Relaxed surfaces of MoMg3O6 (R-3)

Miller indices refer to the conventional cell with roughly a = 8.6 Å, c = 10.3 Å. A slab's termination, or an adsorbate's site, needn't be the most stable one. Unless it was free, the lattice is the bulk crystal's, which may come from another functional.

A (11-20) slab (18 Mg, 6 Mo and 36 O atoms), relaxed in r2SCAN+rVV10 with the first 22 atoms held:
60
Lattice="6.0255 0 0 -0.3443 8.3917 0 0 0 27.4628" pbc="T T F"
O 0.342 5.239 11.531
O 3.457 0.962 11.611
Mg 1.436 1.546 12.18
Mg 4.417 2.65 12.161
O 2.396 3.234 12.73
O 5.167 7.348 12.81
Mg 3.103 7.619 12.976
O 5.647 1.648 13.433
O 2.35 5.791 13.382
Mg 0.163 5.53 13.535
O 1.803 0.171 13.709
O 4.646 4.236 13.679
Mo 0 0 14.331
Mo 2.841 4.196 14.331
O 1.035 4.155 14.983
O 3.879 8.22 14.953
Mg 5.518 2.861 15.127
O 0.034 6.744 15.229
O 3.332 2.6 15.28
Mg 2.578 0.773 15.686
O 0.514 1.044 15.852
O 3.285 5.158 15.932
O 3.112 5.028 7.541
Mg 1.417 5.648 8.171
Mg 3.988 6.559 8.279
O 2.127 7.409 8.527
O 5.399 3.029 8.585
Mg 3.325 3.47 8.685
O 5.63 5.808 9.013
O 2.49 1.662 9.062
O 4.815 0.014 9.229
Mg 0.288 1.317 9.352
O 1.656 4.242 9.604
Mo 2.992 0.114 9.944
Mo -0.16 4.104 10.039
O 4.083 4.089 10.658
O 0.854 8.385 10.671
Mg 5.382 7.014 10.836
O 3.23 6.831 10.907
O 0.143 2.493 10.996
Mg 2.419 5.032 11.408
Mg 4.329 6.727 16.372
Mg 1.117 5.605 16.533
O 2.297 7.338 16.979
O 5.317 3.196 17.186
Mg 3.273 3.45 17.321
O 2.556 1.561 17.725
O 5.488 5.918 17.711
Mg 0.319 1.49 17.871
O 1.641 4.416 18.001
O 4.799 0.245 18.201
Mo 2.603 8.268 18.481
Mo 5.766 4.159 18.877
O 4.004 4.193 19.331
Mg 5.365 7.083 19.289
O 0.976 8.259 19.264
O 0.329 2.649 19.544
Mg 2.364 5.257 19.622
O 3.303 7.001 19.694
O 0.396 5.423 20.088

A (12-32) slab (30 Mg, 10 Mo and 60 O atoms), relaxed in r2SCAN+rVV10:
100
Lattice="8.3988 0 0 -0.247 10.5325 0 0 0 28.1384" pbc="T T F"
O 3.807 2.232 7.342
Mg 3.458 0.372 7.981
O 2.668 8.941 7.989
O 7.702 1.96 8.437
O 4.842 4.57 8.544
Mg 6.61 3.482 8.713
O 4.797 9.976 8.749
Mo 3.74 3.172 8.852
O 2.032 3.877 8.869
Mg 6.514 0.647 9.181
O 5.352 7.444 9.272
Mo 3.82 8.421 9.251
O 2.607 1.325 9.428
Mg 0.879 2.275 9.416
O 5.255 2.199 9.556
O 7.787 4.647 9.724
Mg 1.32 5.499 9.715
O 2.852 6.796 9.659
O 7.59 9.666 9.867
Mg 7.013 7.694 10.381
Mg 4.456 5.714 10.453
O 3.806 3.812 10.89
O 0.298 6.756 10.892
O 3.41 9.093 10.927
Mg 2.376 0.294 11.048
O 0.533 1.359 11.22
O 6.175 6.099 11.438
O 6.299 0.7 11.451
Mg 5.108 2.394 11.549
Mo 7.723 4.976 11.604
Mo 7.658 10.297 11.584
Mg 1.898 7.66 11.655
O 1.054 4.373 11.764
O 0.955 9.434 11.947
O 6.864 3.418 12.049
O 6.602 8.755 12.092
O 3.408 6.263 12.237
O 3.739 0.914 12.261
Mg 4.813 9.853 12.408
Mg 2.857 4.18 12.623
Mg 0.151 2.288 13.003
Mg 6.346 7.209 13.338
O 7.716 5.585 13.415
O 8.041 0.284 13.495
O 4.558 3.065 13.525
O 2.003 2.524 13.699
O 4.428 8.377 13.683
O 1.774 7.657 13.786
Mg 0.764 9.41 14.028
Mo 3.582 1.512 14.069
Mg 6.153 4.146 14.111
Mo 3.458 6.778 14.069
O 5.161 0.5 14.439
O 5.143 5.9 14.352
O 2.489 5.18 14.455
O 7.522 2.74 14.644
O 2.358 10.492 14.614
O 7.6 7.971 14.724
Mg 0.57 6.348 14.8
Mg 7.013 0.736 15.136
Mg 4.06 9.377 15.515
Mg 2.103 3.704 15.73
O 3.425 2.11 15.878
O 3.508 7.294 15.901
O 0.315 4.802 16.046
O 0.053 10.139 16.09
O 5.962 4.123 16.192
O 5.863 9.184 16.375
Mg 5.019 5.897 16.483
Mo 7.592 8.581 16.534
Mg 2.056 0.63 16.59
Mo 7.657 3.26 16.555
O 0.865 2.324 16.687
O 0.742 7.458 16.7
O 6.631 1.666 16.919
Mg 4.788 2.73 17.091
O 3.507 4.463 17.212
O 6.618 6.801 17.246
O 3.111 9.744 17.248
Mg 2.46 7.843 17.686
Mg -0.096 5.863 17.758
O 7.725 3.891 18.271
Mg 5.597 8.058 18.423
O 7.529 8.91 18.415
O 4.065 6.761 18.479
O 1.909 0.825 18.583
Mg 6.284 0.749 18.722
O 4.557 1.699 18.711
Mo 3.097 5.136 18.887
O 1.565 6.113 18.867
Mg 0.65 2.377 18.958
O 4.885 9.679 19.27
Mo 3.177 10.385 19.286
O 2.12 3.58 19.389
Mg 0.307 10.075 19.425
O 2.075 8.987 19.594
O 7.861 1.065 19.702
O 4.249 4.616 20.149
Mg 3.705 2.652 20.158
O 3.357 0.792 20.797

A (01-12) slab (18 Mg, 6 Mo and 36 O atoms), relaxed in r2SCAN+rVV10:
60
Lattice="6.0255 0 0 0 8.6422 0 0 0 26.2675" pbc="T T F"
O 5.645 3.153 7.417
O 2.963 7.543 7.484
Mg 3.988 2.185 7.818
O 2.128 1.529 7.912
O 4.946 5.781 7.878
Mg 4.908 7.676 8.044
Mg 3.024 5.67 8.513
Mo 5.583 4.3 8.784
Mo 2.288 8.617 8.847
O 4.341 0.648 8.922
O 3.609 3.761 8.868
O 0.6 7.913 8.896
O 1.268 4.968 9.004
Mg 2.027 2.959 9.811
O 0.01 2.852 10.046
O 2.914 7.085 9.967
Mg 5.737 0.885 10.334
O 1.99 0.938 10.48
O 5.15 5.238 10.54
Mg 0.858 6.426 10.562
O 5.701 7.781 11.47
O 2.798 3.33 11.572
Mg 3.908 6.48 11.586
Mg 5.029 3.58 11.755
O 4.804 1.533 12.117
O 1.889 5.903 12.159
Mg 2.748 1.339 12.34
O 3.54 8.014 12.978
Mo 5.337 0 13.134
O 0.518 3.68 13.115
Mo 2.324 4.321 13.134
O 4.13 4.963 13.152
O 1.108 0.629 13.29
Mg 1.9 7.304 13.928
O 2.759 2.739 14.109
O 5.87 7.109 14.151
Mg 5.645 5.062 14.513
Mg 0.741 2.163 14.682
O 1.85 5.312 14.696
O 4.973 0.862 14.797
Mg 3.791 2.216 15.706
O 5.524 3.404 15.728
O 2.659 7.705 15.787
Mg 4.937 7.757 15.933
O 4.638 5.79 16.222
O 1.734 1.558 16.301
Mg 2.621 5.683 16.456
O 3.381 3.674 17.263
O 0.307 7.994 17.345
Mo 2.36 0.025 17.42
O 4.049 0.729 17.371
O 1.04 4.881 17.399
Mo 5.091 4.343 17.483
Mg 1.625 2.972 17.755
Mg 5.766 0.966 18.224
O 5.727 2.861 18.39
Mg 0.66 6.457 18.45
O 2.521 7.113 18.355
O 1.685 1.099 18.784
O 5.029 5.49 18.85

A (21-34) slab (36 Mg, 12 Mo and 72 O atoms), relaxed in r2SCAN+rVV10 with the first 40 atoms held:
120
Lattice="6.0255 0 0 0.3443 19.2139 0 0 0 24.9017" pbc="T T F"
Mg 4.245 10.624 11.065
O 4.051 17.118 11.081
O 4.995 0.213 11.233
O 0.863 7.428 11.186
Mg 6.189 13.85 11.168
O 2.224 9.857 11.341
Mg 3.275 19.16 11.404
O 2.987 2.12 11.545
O 5.303 4.198 11.495
Mo 2.668 7.996 11.507
O 6.06 11.795 11.52
O 2.35 13.873 11.47
Mo 5.853 17.603 11.507
Mg 2.406 16.047 11.61
O 3.113 6.136 11.674
Mg 5.174 2.143 11.846
O 4.474 8.565 11.829
O 0.342 15.78 11.782
Mg 1.092 5.369 11.95
O 1.63 18.088 11.933
Mg 4.073 4.904 12.952
O 3.879 11.399 12.969
O 0.691 1.708 13.073
Mg 6.017 8.13 13.055
O 5.167 13.707 13.12
O 2.052 4.137 13.228
Mg 3.103 13.44 13.291
Mo 2.496 2.277 13.394
O 5.888 6.075 13.407
O 2.178 8.154 13.357
Mo 5.681 11.884 13.394
O 3.159 15.614 13.432
O 5.475 17.692 13.382
Mg 2.234 10.327 13.498
O 2.941 0.416 13.561
O 4.302 2.846 13.716
O 6.195 10.06 13.669
Mg 5.346 15.637 13.734
O 1.458 12.369 13.82
Mg 1.264 18.864 13.837
O 2.838 1.508 6.683
O 4.039 9.453 7.336
O 0.315 8.149 7.39
Mg 4.355 2.59 7.5
O 5.401 11.593 7.458
Mg 0.435 6.083 7.623
O 1.472 18.631 7.593
O 5.893 4 7.723
O 2.306 6.327 7.664
O 3.936 17.737 7.658
Mo 2.833 0.107 7.831
Mg 2.456 8.27 7.835
Mg 3.305 11.364 7.84
O 3.338 13.366 7.826
O 5.804 15.441 7.823
Mo 5.768 9.845 7.886
O 1.599 10.301 8.046
Mg 5.526 13.595 8.127
Mg 1.19 16.662 8.121
O 4.526 0.884 8.4
Mg 4.533 16.328 9.01
O 3.807 3.644 9.164
Mg 0.1 0.278 9.268
Mg 3.099 5.691 9.298
O 5.209 5.99 9.272
O 2.518 15.626 9.286
O 1.053 13.127 9.355
O 2.172 0.594 9.566
Mo 5.682 4.092 9.596
Mo 2.851 13.79 9.558
O 3.191 7.889 9.687
O 5.549 9.729 9.675
O 6.256 17.496 9.671
O 3.283 11.757 9.801
O 0.192 2.34 9.905
Mg 2.242 2.648 9.882
O 1.429 4.647 9.99
O 4.611 14.172 10.011
Mg 1.374 11.198 10.134
Mg 5.247 7.75 10.152
Mg 5.943 2.524 14.75
Mg 4.135 18.289 14.767
O 3.736 5.626 14.912
O 0.898 15.315 14.89
Mg 2.923 7.625 15.02
O 4.973 7.933 14.997
O 2.226 17.73 15.101
O 5.641 0.544 15.227
O 1.973 2.385 15.214
O 5.279 11.991 15.23
Mo 5.508 6.181 15.305
O 2.992 9.679 15.336
Mo 2.658 15.697 15.344
O 4.456 16.36 15.547
O 5.981 4.283 15.63
Mg 2.066 4.583 15.604
Mg 5.065 9.995 15.634
O 2.992 13.861 15.616
O 1.357 6.629 15.738
Mg 0.976 13.159 15.891
O 0.639 9.389 16.502
Mg 4.319 12.825 16.781
Mg 6.009 15.892 16.775
O 3.91 19.186 16.856
Mo 5.423 0.428 17.016
Mg 2.709 2.003 17.067
Mo 2.332 10.167 17.071
O 5.731 14.046 17.079
O 2.171 16.121 17.076
Mg 2.204 18.123 17.062
O 2.858 3.946 17.237
O 5.297 6.273 17.179
O 1.573 11.75 17.244
Mg 4.73 4.19 17.279
O 4.037 10.856 17.308
Mg 0.809 7.683 17.401
O 6.134 17.894 17.444
O 4.849 2.124 17.512
O 1.125 0.82 17.566
O 2.327 8.765 18.218

A (11-20) slab (30 Mg, 10 Mo and 60 O atoms), relaxed in r2SCAN+rVV10 with the first 39 atoms held:
100
Lattice="6.0255 0 0 -0.3443 8.3917 0 0 0 36.105" pbc="T T F"
Mo 0 0 14.331
Mo 2.841 4.196 14.331
O 1.035 4.155 14.983
O 3.879 8.22 14.953
Mg 5.518 2.861 15.127
O 0.034 6.744 15.229
O 3.332 2.6 15.28
Mg 2.578 0.773 15.686
O 0.514 1.044 15.852
O 3.285 5.158 15.932
Mg 1.264 5.741 16.501
Mg 4.245 6.846 16.482
O 5.339 3.152 17.131
O 2.224 7.429 17.051
Mg 3.275 3.423 17.297
O 2.522 1.595 17.703
O 5.475 5.844 17.754
Mg 0.335 1.334 17.856
O 4.818 0.041 18
O 1.63 4.367 18.03
Mo 3.013 0 18.652
Mo -0.172 4.196 18.652
O 4.051 4.025 19.274
O 0.863 8.351 19.304
Mg 5.346 7.057 19.448
O 0.206 2.548 19.551
O 3.159 6.796 19.601
Mg 2.406 4.968 20.007
O 0.342 5.239 20.173
O 3.457 0.962 20.253
Mg 1.436 1.546 20.822
Mg 4.417 2.65 20.803
O 2.396 3.234 21.372
O 5.167 7.348 21.453
Mg 3.103 7.619 21.618
O 2.35 5.791 22.024
O 5.647 1.648 22.075
Mg 0.163 5.53 22.177
O 4.646 4.236 22.321
O 3.088 5.025 7.563
Mg 1.39 5.638 8.194
Mg 3.97 6.547 8.308
O 2.103 7.407 8.527
O 5.38 3.043 8.625
Mg 3.31 3.478 8.711
O 2.451 1.675 9.036
O 5.614 5.81 9.046
O 4.79 0.036 9.21
Mg 0.267 1.333 9.375
O 1.64 4.25 9.642
Mo 2.971 0.136 9.912
Mo 5.848 4.102 10.092
O 1.187 0.007 10.67
O 4.069 4.09 10.7
Mg 5.378 7.022 10.842
O 3.232 6.839 10.895
O 0.14 2.504 11.044
Mg 2.408 5.056 11.406
O 3.451 0.971 11.572
O 0.32 5.277 11.562
Mg 1.444 1.542 12.235
Mg 4.386 2.643 12.229
O 2.409 3.223 12.743
O 5.174 7.367 12.82
Mg 3.107 7.623 12.915
O 2.373 5.79 13.37
O 5.636 1.649 13.466
Mg 0.147 5.528 13.551
O 1.81 0.174 13.707
O 4.648 4.224 13.7
O 1.817 0.203 22.348
Mo 0.003 0.024 22.961
Mo 2.833 4.201 22.962
O 1.021 4.129 23.59
O 3.892 8.209 23.597
Mg 5.489 2.89 23.838
O 0.064 6.741 23.809
O 3.351 2.609 23.929
Mg 2.588 0.83 24.218
O 0.52 1.021 24.511
O 3.263 5.128 24.531
Mg 4.325 6.703 24.962
Mg 1.113 5.617 25.152
O 2.322 7.325 25.59
O 5.318 3.195 25.842
Mg 3.265 3.441 25.967
O 2.549 1.569 26.342
O 5.476 5.925 26.318
Mg 0.35 1.484 26.534
O 1.638 4.43 26.625
O 4.793 0.281 26.846
Mo 2.61 8.275 27.08
Mo 5.766 4.171 27.516
Mg 5.359 7.099 27.898
O 0.97 8.271 27.854
O 4.003 4.205 27.964
O 0.34 2.673 28.197
Mg 2.365 5.277 28.243
O 3.298 7.015 28.311
O 0.393 5.45 28.706

A (01-12) slab (30 Mg, 10 Mo and 60 O atoms), relaxed in r2SCAN+rVV10 with the first 38 atoms held:
100
Lattice="6.0255 0 0 0 8.6422 0 0 0 34.6592" pbc="T T F"
O 4.13 4.973 13.174
O 1.114 0.622 13.305
Mg 1.889 7.287 13.906
O 2.769 2.72 14.096
O 5.851 7.122 14.177
Mg 5.672 5.117 14.468
Mg 0.748 2.151 14.679
O 1.833 5.27 14.729
O 4.958 0.898 14.782
O 5.543 3.423 15.682
O 2.643 7.693 15.734
Mg 3.729 2.17 15.784
Mg 4.83 7.846 15.995
O 4.651 5.842 16.286
O 1.708 1.601 16.367
Mg 2.587 5.676 16.557
O 3.362 3.699 17.158
Mo 2.152 0 17.33
Mo 5.165 4.321 17.33
O 0.346 7.99 17.289
O 3.958 0.652 17.37
O 0.942 4.943 17.501
Mg 1.717 2.966 18.102
O 2.596 7.041 18.292
O 5.679 2.8 18.373
Mg 5.5 0.796 18.664
O 1.661 0.949 18.925
Mg 0.575 6.472 18.875
O 4.786 5.219 18.977
O 2.471 3.372 19.93
O 5.371 7.744 19.878
Mg 3.557 6.491 19.98
Mg 4.657 3.525 20.191
O 4.479 1.521 20.482
O 1.536 5.922 20.563
Mg 2.415 1.355 20.753
O 3.19 8.02 21.354
O 0.174 3.669 21.485
O 5.645 3.161 7.424
O 2.965 7.545 7.496
Mg 3.99 2.189 7.829
O 2.13 1.533 7.918
O 4.948 5.787 7.893
Mg 4.91 7.682 8.05
Mg 3.024 5.675 8.525
Mo 5.585 4.303 8.795
O 4.341 0.651 8.932
O 3.61 3.765 8.879
O 0.601 7.921 8.903
Mo 2.288 8.622 8.856
O 1.269 4.971 9.019
Mg 2.028 2.966 9.823
O 0.012 2.853 10.05
O 2.907 7.085 9.981
Mg 5.738 0.884 10.345
O 1.991 0.945 10.488
O 5.152 5.239 10.556
Mg 0.865 6.424 10.583
O 5.709 7.782 11.484
O 2.799 3.345 11.58
Mg 3.906 6.481 11.592
Mg 5.031 3.574 11.759
O 4.805 1.532 12.111
O 1.888 5.913 12.194
Mg 2.751 1.337 12.344
O 3.541 8.018 12.975
Mo 5.329 0.001 13.147
O 0.519 3.684 13.115
Mo 2.334 4.311 13.16
Mo 1.97 4.331 21.499
O 3.785 4.958 21.544
Mo 5.001 8.641 21.512
O 0.763 0.624 21.684
Mg 1.553 7.305 22.315
O 2.417 2.729 22.465
O 5.524 7.11 22.548
Mg 5.299 5.068 22.9
Mg 0.398 2.161 23.067
O 1.505 5.297 23.079
O 4.621 0.86 23.175
Mg 3.439 2.218 24.076
O 5.178 3.403 24.103
O 2.313 7.698 24.171
Mg 4.591 7.758 24.314
O 4.292 5.789 24.609
O 1.398 1.558 24.679
Mg 2.276 5.676 24.837
O 3.035 3.671 25.641
O 5.989 7.992 25.727
Mo 2.016 0.02 25.803
O 3.704 0.721 25.756
O 0.694 4.877 25.78
Mo 4.745 4.339 25.865
Mg 1.28 2.967 26.134
Mg 5.42 0.96 26.609
O 2.175 7.11 26.741
O 5.381 2.856 26.766
Mg 0.314 6.453 26.83
O 1.339 1.097 27.164
O 4.685 5.481 27.235
